Relaxed structures from a DFT study of N on As's site next to a vacancy of As in GaAs (F-43m)

They can include metastable forms and reference structures, such as a clean host or a free molecule. Learned potentials proposed many of the starting structures, and made any amorphous part.

A periodic cell (As126Ga128N, charge -1), relaxed in r2SCAN:
255
Lattice="-11.3358 11.3358 11.3358 11.3358 -11.3358 11.3358 11.3358 11.3358 -11.3358" pbc="T T T"
Ga 11.339 8.508 -8.508
Ga 8.507 11.339 -8.508
As 12.752 7.089 -7.084
As 9.897 9.898 -7.085
As 7.088 12.756 -7.088
Ga 17.004 5.664 -5.652
Ga 8.465 8.46 -5.676
Ga 11.325 11.319 -5.666
As 9.911 7.078 -4.257
As 7.081 9.907 -4.258
As 4.252 12.751 -4.251
As 12.756 4.261 -4.239
As 12.75 9.917 -4.24
As 9.919 12.75 -4.246
Ga 8.444 5.656 -2.896
Ga 5.659 8.437 -2.897
Ga 17.009 2.839 -2.827
Ga 14.163 5.692 -2.809
Ga 11.327 8.493 -2.827
Ga 8.507 11.319 -2.833
Ga 5.668 14.173 -2.836
As 9.886 4.247 -1.455
As 4.25 9.878 -1.458
As 7.092 1.417 -1.416
As 12.754 1.417 -1.411
As 4.246 4.248 -1.438
As 15.589 4.264 -1.407
As 7.072 7.07 -1.434
As 12.753 7.118 -1.384
As 9.923 9.917 -1.406
As 7.08 12.74 -1.423
As 4.248 15.584 -1.416
Ga 11.348 -0.006 0.012
Ga 2.83 2.836 -0.021
Ga 8.505 2.829 -0.002
Ga 14.171 2.841 0.005
Ga 5.654 5.657 -0.013
Ga 11.314 5.663 -0.03
Ga 2.825 8.473 -0.03
Ga 8.501 8.482 -0.014
Ga 5.659 11.304 -0.02
Ga 11.403 11.258 0.042
Ga 2.83 14.165 0
Ga 8.489 14.169 -0.006
Ga 5.663 17.006 0
As 7.085 -1.417 1.417
As 12.77 -1.426 1.431
As 4.246 1.417 1.407
As 9.928 1.414 1.422
As 15.603 1.417 1.403
As 7.08 4.246 1.411
As 1.409 4.252 1.406
As 12.745 4.261 1.41
As 4.244 7.079 1.411
As 9.916 7.069 1.402
As 1.412 9.905 1.401
As 7.08 9.904 1.405
As 4.249 12.735 1.405
As 9.902 12.697 1.397
As -1.433 12.758 1.431
As 1.416 15.587 1.417
As 7.077 15.582 1.421
Ga 5.663 -2.831 2.832
Ga 2.829 0.006 2.828
Ga 8.521 -0.018 2.837
Ga 14.19 0.001 2.839
Ga -0.013 2.846 2.829
Ga 5.669 2.825 2.829
Ga 11.342 2.839 2.835
Ga 17.012 2.842 2.824
Ga 2.822 5.667 2.829
Ga 8.501 5.664 2.826
Ga 14.156 5.691 2.843
Ga -0.027 8.515 2.827
Ga 5.664 8.493 2.831
Ga 11.353 8.534 2.76
Ga 2.828 11.323 2.828
Ga -0.007 14.174 2.84
Ga 5.658 14.157 2.836
Ga 2.831 17.007 2.833
Ga 8.49 11.297 2.86
As 1.399 1.415 4.249
As 4.244 4.244 4.248
As -1.438 4.272 4.246
As 15.588 4.256 4.245
As 1.401 7.091 4.247
As 7.085 7.079 4.249
As 12.749 7.119 4.247
As -1.454 9.947 4.242
As 9.938 9.895 4.23
As 7.078 12.745 4.25
As 7.08 -4.248 4.263
As 4.247 -1.413 4.253
As 9.95 -1.449 4.253
As 15.595 -1.427 4.251
As 7.094 1.406 4.25
As 12.757 1.416 4.254
As 9.92 4.253 4.253
As 4.246 9.912 4.252
As 1.415 12.747 4.252
As -1.426 15.588 4.252
As 4.247 15.585 4.256
Ga 11.409 -5.685 5.698
Ga 2.833 -2.833 5.676
Ga 8.512 -2.838 5.681
Ga 14.173 -2.845 5.677
Ga 5.669 0 5.674
Ga 11.332 -0.001 5.678
Ga 17.006 -0.002 5.663
Ga -2.831 2.835 5.67
Ga 2.829 2.824 5.67
Ga 8.502 2.834 5.671
Ga 14.172 2.84 5.67
Ga -5.663 5.676 5.668
Ga -0.001 5.664 5.671
Ga 5.666 5.662 5.666
Ga 11.348 5.686 5.653
Ga -2.842 8.506 5.668
Ga 2.829 8.493 5.67
Ga 8.514 8.506 5.657
Ga -0.01 11.328 5.668
Ga 5.663 11.331 5.672
Ga -5.666 11.352 5.733
Ga 8.521 14.12 5.686
Ga -2.856 14.161 5.665
Ga 2.83 14.166 5.68
Ga -0.003 16.999 5.664
As 15.592 -4.343 6.988
As -4.333 15.582 7.003
As 9.934 -4.269 7.079
As 4.255 -4.237 7.106
As 7.08 -1.418 7.101
As 12.749 -1.423 7.087
As 4.248 1.414 7.093
As 9.9 1.411 7.103
As 1.416 4.245 7.091
As 7.08 4.246 7.091
As -4.239 4.255 7.093
As 12.743 4.252 7.088
As -7.079 7.08 7.088
As -1.415 7.083 7.088
As 4.251 7.079 7.09
As 9.923 7.086 7.081
As -4.231 9.917 7.103
As 1.415 9.91 7.092
As 7.096 9.92 7.076
As 4.249 12.746 7.1
As -1.42 12.752 7.08
Ga 14.157 -5.739 8.406
Ga 8.586 11.353 8.411
Ga 8.51 -5.672 8.505
Ga 5.65 -2.803 8.548
Ga 11.329 -2.84 8.508
Ga 2.833 0.001 8.524
Ga 8.465 0.01 8.542
Ga 14.166 -0.005 8.501
Ga 0.012 2.818 8.517
Ga 5.66 2.835 8.52
Ga 11.321 2.837 8.513
Ga 2.845 5.648 8.515
Ga -2.815 5.666 8.523
Ga 8.507 5.668 8.499
Ga 14.17 5.67 8.498
Ga -5.663 8.502 8.502
Ga 0.002 8.49 8.516
Ga 5.676 8.505 8.5
Ga 11.344 8.527 8.475
Ga -2.822 11.334 8.513
Ga 2.833 11.319 8.521
Ga -5.668 14.156 8.491
Ga -0.005 14.166 8.497
As 9.969 -7.115 9.846
As 12.761 -4.293 9.87
As 7.083 -4.245 9.926
As 9.903 -1.417 9.929
As 1.415 1.41 9.945
As 12.745 1.413 9.922
As 9.893 4.245 9.943
As -4.245 7.083 9.928
As 1.432 7.068 9.94
As 7.091 7.087 9.914
As 12.75 7.093 9.905
As -7.091 9.941 9.885
As -1.405 9.915 9.932
As 4.254 9.891 9.944
As 9.927 9.931 9.9
As 7.129 12.744 9.87
As 4.23 -1.382 9.987
As 7.026 1.415 9.981
As -1.385 4.246 9.954
As 4.247 4.24 9.95
Ga 8.525 -8.494 11.296
Ga 11.329 -5.677 11.304
Ga 11.32 0.002 11.344
Ga 5.688 5.669 11.342
Ga 11.336 5.671 11.328
Ga -8.502 8.518 11.312
Ga -2.828 8.501 11.343
Ga 8.511 8.513 11.321
Ga -5.671 11.335 11.322
Ga 5.696 11.339 11.31
Ga 5.652 -5.635 11.357
Ga 8.467 -2.809 11.358
Ga 2.758 -2.736 11.433
Ga 2.861 2.782 11.387
Ga 8.455 2.835 11.378
Ga 0.041 5.663 11.396
Ga 2.848 8.456 11.389
Ga 5.546 0.093 11.486
As 9.92 -9.913 12.74
As 7.093 -7.077 12.732
As 9.907 -4.248 12.737
As -7.09 7.094 12.745
As 9.927 7.094 12.742
As -9.92 9.928 12.741
As 7.093 9.923 12.745
As 4.222 -4.207 12.769
As 7.04 -1.376 12.776
As 7.04 4.261 12.812
As 4.269 7.017 12.817
As -1.406 7.082 12.771
As 1.501 -1.25 12.944
As 1.536 4.252 12.853
As 4.082 1.459 13.019
Ga -0.2 3.012 13.975
Ga 8.467 -5.632 14.167
Ga 5.557 -2.714 14.202
Ga 8.425 0.067 14.192
Ga -2.847 5.675 14.169
Ga 8.505 5.682 14.158
Ga 0.063 8.452 14.185
Ga 5.688 8.494 14.163
Ga 5.456 3.074 14.328
Ga 3.115 5.479 14.413
Ga 2.474 0.659 15.05
N 4.348 4.324 15.526
As 7.029 -4.192 15.578
As 4.138 -1.251 15.647
As 6.985 1.504 15.6
As -1.423 4.266 15.629
As 1.51 7.008 15.589
As 7.036 7.025 15.58
Ga 3.126 2.867 16.449
Ga 0.295 0.039 16.635
Ga 5.476 5.456 16.754
Ga 2.852 -2.807 17.023
As 1.56 4.122 18.211
As -1.266 1.347 18.252
As 1.407 -1.388 18.383
As 4.244 1.508 18.364
As -4.236 4.239 18.418
Ga 0.071 2.81 19.699
Ga 2.845 0.04 19.765
As 1.426 1.424 21.219
Ga 0.01 0.017 22.646

A periodic cell (As126Ga128N, charge -1), relaxed in HSE06:
255
Lattice="-11.367 11.367 11.367 11.367 -11.367 11.367 11.367 11.367 -11.367" pbc="T T T"
Ga 8.569 11.404 -8.556
As 12.774 7.113 -7.104
As 9.94 9.956 -7.111
As 7.128 12.805 -7.116
Ga 8.491 8.53 -5.699
Ga 14.201 8.531 -5.679
Ga 5.688 17.041 -5.664
As 9.877 7.072 -4.286
As 7.097 9.969 -4.27
As 4.263 12.807 -4.255
As 4.261 18.46 -4.252
As 12.772 9.94 -4.247
Ga 8.328 5.616 -2.99
Ga 17.059 2.859 -2.857
Ga 14.198 5.676 -2.858
Ga 5.663 8.522 -2.889
Ga 11.323 8.497 -2.855
Ga 2.83 11.4 -2.821
Ga 8.523 11.375 -2.84
Ga 5.696 14.215 -2.824
Ga 2.838 17.044 -2.833
As 4.265 4.17 -1.55
As 9.849 4.268 -1.518
As 7.067 7.088 -1.468
As 12.774 1.434 -1.433
As 18.488 1.442 -1.444
As 15.631 4.275 -1.425
As 12.765 7.086 -1.442
As 9.936 9.942 -1.424
As 4.26 9.951 -1.436
As 1.396 12.803 -1.387
As 7.127 12.8 -1.398
As 4.263 15.629 -1.404
As 1.417 18.47 -1.417
Ga 8.454 2.838 -0.084
Ga 5.66 5.619 -0.086
Ga 11.302 5.666 -0.059
Ga 11.361 0.013 -0.001
Ga 17.059 0.036 -0.019
Ga 2.854 2.847 -0.046
Ga 14.199 2.852 -0.013
Ga 2.84 8.516 -0.022
Ga 8.504 8.504 -0.03
Ga 14.196 8.496 -0.008
Ga 5.686 11.366 -0.004
Ga 11.366 11.359 0.009
Ga 2.831 14.218 0.022
As 12.788 -1.395 1.426
As 18.506 -1.358 1.389
As -1.358 1.436 1.367
As 4.261 1.413 1.394
As 9.9 1.437 1.375
As 15.629 1.442 1.413
As 7.075 4.246 1.391
As 1.44 4.263 1.397
As 12.752 4.27 1.387
As -1.41 7.095 1.411
As 4.269 7.073 1.374
As 9.913 7.08 1.399
As 1.415 9.939 1.416
As 7.113 9.944 1.411
As 12.758 9.889 1.408
As 4.263 12.787 1.426
As 1.402 15.637 1.435
Ga 5.69 -2.837 2.838
Ga 17.091 -2.768 2.801
Ga 2.847 0.002 2.831
Ga 8.522 0.005 2.835
Ga 14.212 0.023 2.849
Ga 5.669 2.828 2.83
Ga 11.333 2.85 2.815
Ga 0.023 2.852 2.828
Ga 17.065 2.853 2.831
Ga -2.833 5.684 2.839
Ga 2.851 5.681 2.829
Ga 8.496 5.664 2.823
Ga 14.193 5.676 2.828
Ga 0.001 8.517 2.844
Ga 5.684 8.507 2.816
Ga 11.341 8.485 2.833
Ga 2.836 11.361 2.841
Ga 8.55 11.368 2.839
Ga 2.835 17.073 2.831
Ga -0.017 19.893 2.83
Ga 11.396 -2.835 2.855
Ga -2.891 11.344 2.896
Ga -0.03 14.213 2.86
Ga 5.691 14.205 2.85
As 18.427 -4.231 4.237
As 7.119 -4.258 4.262
As 12.836 -4.232 4.279
As 4.262 -1.42 4.264
As 9.954 -1.409 4.264
As 15.63 -1.397 4.261
As 1.426 1.421 4.262
As 7.098 1.421 4.264
As 12.765 1.443 4.253
As -1.407 4.265 4.261
As 4.262 4.257 4.262
As 9.925 4.263 4.26
As 15.626 4.262 4.263
As -4.265 7.094 4.271
As 1.429 7.099 4.263
As 7.096 7.094 4.259
As 12.778 7.087 4.263
As -1.426 9.931 4.277
As 4.265 9.933 4.252
As 9.946 9.924 4.261
As 1.41 12.785 4.261
As 7.117 12.781 4.265
As -1.468 15.632 4.26
As 4.262 15.643 4.253
As -4.327 12.708 4.382
Ga 5.691 -5.675 5.68
Ga 8.562 -2.858 5.689
Ga 14.175 -2.778 5.72
Ga 0 0.002 5.687
Ga 5.687 -0.006 5.693
Ga 11.345 0.034 5.693
Ga 17.049 0.023 5.67
Ga -2.826 2.849 5.692
Ga 2.842 2.84 5.693
Ga 8.503 2.853 5.694
Ga 14.189 2.852 5.693
Ga 0.004 5.688 5.694
Ga 5.676 5.682 5.692
Ga 11.353 5.679 5.692
Ga -2.873 8.536 5.695
Ga 2.841 8.527 5.689
Ga 8.522 8.514 5.686
Ga 14.207 8.515 5.677
Ga 11.389 11.34 5.672
Ga -0.022 11.377 5.692
Ga 5.689 11.357 5.681
Ga -2.925 14.229 5.678
Ga 2.836 14.215 5.672
Ga -0.033 17.047 5.666
Ga -5.838 11.484 5.944
As -4.583 15.62 6.852
As 4.262 -4.257 7.106
As 10.015 -4.301 7.082
As 15.6 -4.253 7.051
As 7.12 -1.43 7.113
As 12.762 -1.363 7.128
As -1.407 1.431 7.121
As 4.263 1.417 7.121
As 9.918 1.439 7.126
As -4.234 4.266 7.133
As 1.428 4.267 7.123
As 7.099 4.277 7.128
As 12.756 4.257 7.134
As -1.427 7.113 7.118
As 4.261 7.107 7.119
As 9.968 7.126 7.121
As -4.307 9.945 7.143
As 7.109 9.939 7.114
As 1.414 9.951 7.109
N -7.03 12.684 7.089
As -1.466 12.801 7.094
As 4.265 12.795 7.094
As 1.402 15.629 7.088
Ga -5.901 13.971 8.217
Ga -8.261 11.569 8.264
Ga 8.562 -5.685 8.507
Ga 14.207 -5.718 8.455
Ga 5.686 -2.837 8.537
Ga 11.37 -2.839 8.525
Ga 0.008 8.517 8.544
Ga 11.426 8.571 8.519
Ga -2.851 11.352 8.533
Ga 2.841 11.376 8.522
Ga 8.547 11.381 8.509
Ga -0.031 14.206 8.504
Ga 2.836 0.001 8.554
Ga 8.509 0.01 8.555
Ga 0.02 2.843 8.561
Ga 5.671 2.851 8.558
Ga 11.315 2.854 8.58
Ga -2.792 5.672 8.575
Ga 2.858 5.679 8.557
Ga 8.531 5.702 8.555
Ga -5.671 8.492 8.558
Ga 5.688 8.519 8.551
As -4.352 12.791 9.831
As 10.023 -7.119 9.872
As 7.121 -4.271 9.937
As 12.805 -4.28 9.909
As -7.099 10 9.863
As 9.966 9.956 9.93
As 4.261 -1.42 9.975
As 9.939 -1.423 9.957
As 1.441 1.436 9.996
As 7.079 1.427 9.99
As -1.341 4.276 10.028
As 4.266 4.265 9.996
As 9.87 4.253 10.029
As -4.243 7.081 9.975
As 1.44 7.105 9.977
As 7.097 7.091 9.988
As -1.416 9.944 9.953
As 4.266 9.962 9.952
Ga 8.577 -8.512 11.319
Ga 11.383 -5.685 11.339
Ga -8.522 8.567 11.317
Ga -5.679 11.36 11.33
Ga 5.692 -5.672 11.373
Ga 8.521 -2.847 11.376
Ga 5.668 0.014 11.428
Ga 11.332 0.009 11.397
Ga -2.795 2.842 11.403
Ga -5.674 5.673 11.391
Ga 11.342 5.691 11.379
Ga -2.821 8.514 11.382
Ga 2.848 8.543 11.389
Ga 8.538 8.538 11.361
Ga 2.851 2.864 11.463
Ga 8.388 2.864 11.514
Ga 0.131 5.671 11.502
Ga 5.694 5.66 11.462
As 7.133 -7.105 12.764
As 4.265 -4.25 12.811
As 7.094 -1.437 12.808
As -1.353 1.44 12.835
As 9.891 1.418 12.837
As -4.241 4.258 12.811
As -7.106 7.132 12.765
As -1.389 7.103 12.814
As 9.911 7.093 12.801
As 4.289 7.154 12.813
As -9.944 9.95 12.772
As -4.259 9.95 12.777
As 4.225 1.402 12.881
As 6.873 4.167 13.035
As 1.646 4.347 13.016
Ga 2.781 -0.069 14.21
Ga -2.807 5.677 14.232
Ga 8.438 5.667 14.202
Ga 5.671 -2.81 14.269
Ga 0.131 2.858 14.267
Ga 3.267 5.758 14.601
Ga 5.259 2.711 14.75
As -1.371 4.254 15.641
As 4.257 -1.369 15.708
As 1.503 1.38 15.701
Ga 5.252 5.723 16.597
Ga 3.432 2.49 16.954
Ga -2.812 2.838 17.043
Ga 0.131 5.623 17.042
As 1.687 4.121 18.285
As 1.51 -1.361 18.465
As -1.384 1.418 18.454
As -4.245 4.269 18.456
Ga 0.136 2.853 19.777
As 1.539 1.414 21.192
Ga 0.076 0.013 22.653

A periodic cell (As126Ga128N, charge +3), relaxed in DD-r2SCAN (8.6% exact exchange):
255
Lattice="-11.3152 11.3152 11.3152 11.3152 -11.3152 11.3152 11.3152 11.3152 -11.3152" pbc="T T T"
Ga 11.312 11.312 -11.306
Ga 11.318 8.49 -8.483
Ga 8.49 11.318 -8.483
As 12.734 7.08 -7.072
As 9.886 9.887 -7.071
As 7.079 12.735 -7.072
Ga 11.325 5.661 -5.66
Ga 5.661 11.326 -5.66
Ga 11.307 11.308 -5.658
Ga 8.469 8.469 -5.648
As 12.732 4.245 -4.243
As 9.903 7.072 -4.249
As 7.072 9.904 -4.249
As 4.244 12.733 -4.243
Ga 8.462 5.672 -2.862
Ga 5.671 8.462 -2.862
Ga 11.322 2.831 -2.827
Ga 5.689 2.855 -2.829
Ga 2.855 5.69 -2.829
Ga 14.152 5.654 -2.835
Ga 11.317 8.489 -2.836
Ga 2.83 11.322 -2.827
Ga 8.488 11.318 -2.836
Ga 5.653 14.152 -2.835
As 1.427 1.428 -1.399
As 12.73 1.412 -1.41
As 18.377 1.422 -1.407
As 4.249 4.249 -1.425
As 9.878 4.245 -1.443
As 15.559 4.243 -1.414
As 7.071 7.071 -1.42
As 12.722 7.063 -1.425
As 4.244 9.879 -1.443
As 9.898 9.899 -1.417
As 1.412 12.731 -1.41
As 7.062 12.722 -1.425
As 4.242 15.559 -1.414
As 1.421 18.378 -1.407
Ga 5.656 0.011 -0.007
Ga 11.319 0 0.003
Ga 16.965 -0.005 0.009
Ga 2.848 2.849 0.015
Ga 8.488 2.834 -0.005
Ga 14.146 2.824 -0.002
Ga 11.304 5.646 -0.016
Ga 0.01 5.657 -0.007
Ga 5.662 5.662 0.003
Ga 2.833 8.488 -0.005
Ga 8.486 8.486 -0.003
Ga 14.166 8.451 -0.031
Ga 0 11.319 0.003
Ga 5.645 11.304 -0.016
Ga 2.823 14.147 -0.002
Ga 8.45 14.166 -0.031
Ga -0.006 16.966 0.009
As 1.417 -1.408 1.413
As 7.072 -1.409 1.408
As 12.74 -1.411 1.423
As 18.392 -1.407 1.414
As -1.409 1.418 1.413
As 4.248 1.417 1.416
As 9.9 1.413 1.409
As 15.56 1.418 1.417
As 1.416 4.248 1.416
As 7.07 4.24 1.411
As 12.721 4.236 1.403
As -1.41 7.072 1.408
As 4.239 7.071 1.411
As 9.893 7.061 1.406
As 15.566 7.059 1.412
As 1.413 9.901 1.409
As 7.061 9.893 1.406
As 12.694 9.873 1.394
As -1.412 12.741 1.424
As 4.236 12.721 1.403
As 9.873 12.695 1.394
As 1.417 15.561 1.417
As 7.058 15.567 1.412
As -1.407 18.393 1.414
Ga 5.648 -2.813 2.819
Ga 16.982 -2.814 2.826
Ga 2.829 0.006 2.83
Ga 8.501 -0.011 2.825
Ga 14.15 0.007 2.839
Ga 0.005 2.83 2.83
Ga 5.664 2.825 2.834
Ga 11.313 2.825 2.827
Ga 16.987 2.826 2.82
Ga -2.814 5.649 2.819
Ga 8.483 5.645 2.831
Ga 14.155 5.628 2.814
Ga 2.825 5.665 2.834
Ga 11.325 8.422 2.838
Ga -0.011 8.501 2.825
Ga 5.645 8.484 2.831
Ga 2.824 11.313 2.827
Ga 8.421 11.326 2.838
Ga 0.007 14.151 2.839
Ga 5.628 14.155 2.814
Ga -2.815 16.983 2.826
Ga 2.826 16.988 2.82
As 4.242 -1.407 4.244
As 9.929 -1.434 4.241
As 15.566 -1.408 4.246
As 1.408 1.409 4.244
As 7.082 1.405 4.241
As 12.726 1.417 4.246
As -1.408 4.243 4.244
As 4.236 4.237 4.242
As 9.894 4.233 4.244
As 15.567 4.234 4.244
As 12.73 7.028 4.244
As 1.404 7.082 4.241
As 7.051 7.051 4.236
As -1.435 9.93 4.241
As 4.232 9.894 4.244
As 9.853 9.854 4.196
As 1.417 12.727 4.246
As 7.028 12.73 4.244
As -1.409 15.567 4.246
As 4.234 15.568 4.244
As 7.056 -4.223 4.252
As -4.224 7.057 4.252
Ga 11.345 -5.589 5.645
Ga 14.138 8.427 5.641
Ga -5.589 11.346 5.646
Ga 8.427 14.139 5.641
Ga 5.646 -5.648 5.659
Ga 2.833 -2.825 5.656
Ga 8.49 -2.816 5.655
Ga 14.154 -2.806 5.674
Ga 5.661 0.002 5.655
Ga 11.313 0.005 5.661
Ga -2.825 2.833 5.656
Ga 2.823 2.823 5.657
Ga 8.479 2.821 5.664
Ga 14.139 2.827 5.661
Ga -5.648 5.647 5.66
Ga 5.642 5.642 5.668
Ga 11.301 5.629 5.671
Ga 0.002 5.662 5.655
Ga 8.436 8.437 5.683
Ga -2.816 8.491 5.655
Ga 2.821 8.48 5.664
Ga 0.004 11.314 5.661
Ga 5.628 11.302 5.671
Ga 2.827 14.14 5.661
Ga -2.807 14.154 5.674
Ga 10.996 10.997 5.944
As 15.574 -4.287 7.004
As -4.287 15.575 7.004
As 7.064 -7.065 7.075
As 4.245 -4.227 7.085
As 9.904 -4.234 7.071
As 1.416 -1.413 7.072
As 7.074 -1.407 7.077
As 12.73 -1.404 7.075
As -1.414 1.416 7.072
As 4.246 1.417 7.071
As 9.893 1.415 7.081
As -4.228 4.246 7.085
As 1.416 4.247 7.071
As 7.066 4.238 7.079
As 12.718 4.232 7.087
As -7.065 7.064 7.075
As -1.407 7.075 7.077
As 4.237 7.067 7.079
As 9.894 7.058 7.08
As -4.234 9.904 7.071
As 1.414 9.894 7.081
As 7.057 9.895 7.08
As -1.404 12.731 7.075
As 4.232 12.719 7.087
Ga 8.495 -5.656 8.479
Ga 5.668 -2.815 8.499
Ga 11.318 -2.815 8.485
Ga 2.841 -0.005 8.475
Ga 8.483 0.002 8.498
Ga -0.005 2.841 8.475
Ga 5.646 2.832 8.493
Ga 11.293 2.824 8.511
Ga 2.831 5.647 8.493
Ga 8.474 5.643 8.504
Ga 14.14 5.649 8.485
Ga -2.816 5.669 8.499
Ga -5.656 8.496 8.479
Ga 0.001 8.484 8.498
Ga 5.642 8.474 8.504
Ga 11.296 8.452 8.52
Ga -2.816 11.319 8.485
Ga 2.824 11.294 8.511
Ga 8.451 11.297 8.52
Ga 5.648 14.141 8.485
As 9.941 -7.074 9.855
As 7.081 -4.242 9.9
As 12.729 -4.24 9.89
As 4.249 -1.384 9.932
As 9.901 -1.409 9.905
As 1.42 1.421 9.881
As 7.064 1.432 9.918
As 4.244 4.244 9.923
As 9.868 4.237 9.939
As -1.384 4.25 9.932
As -4.243 7.082 9.9
As 1.431 7.065 9.918
As 7.069 7.069 9.91
As -7.075 9.942 9.855
As -1.409 9.902 9.905
As 4.237 9.869 9.939
As 9.9 9.9 9.906
As -4.241 12.73 9.89
Ga 8.514 -8.489 11.294
Ga 5.673 -5.669 11.305
Ga 8.495 -2.828 11.312
Ga 0.012 0.013 11.267
Ga 2.814 2.815 11.302
Ga -5.669 5.673 11.305
Ga 5.664 5.665 11.334
Ga -8.489 8.515 11.294
Ga -2.828 8.496 11.312
Ga 8.481 8.481 11.325
Ga 5.679 0.034 11.355
Ga 8.443 2.829 11.378
Ga 0.033 5.679 11.355
Ga 2.829 8.443 11.378
As 7.092 -7.076 12.714
As 7.077 -1.407 12.743
As -7.077 7.093 12.714
As -1.408 7.078 12.743
As 4.257 1.548 12.833
As 1.547 4.257 12.833
As 7.005 4.26 12.812
As 4.259 7.005 12.812
Ga 3.122 -0.285 13.864
Ga -0.286 3.123 13.864
Ga 5.695 -2.869 14.132
Ga 8.464 0.047 14.14
Ga -2.87 5.696 14.132
Ga 0.046 8.464 14.14
Ga 5.507 3.089 14.41
Ga 3.088 5.508 14.41
As 7.051 7.051 15.537
As 4.281 -1.442 15.603
As 7.035 1.508 15.559
As -1.442 4.282 15.603
N 4.325 4.325 15.593
As 1.507 7.035 15.559
Ga 5.562 5.563 16.789
Ga 3.375 3.376 17.007
As 4.26 1.483 18.286
As 1.483 4.261 18.286
As 1.451 -1.439 18.4
As -1.439 1.452 18.4
Ga 2.818 0.078 19.777
Ga 0.078 2.819 19.777
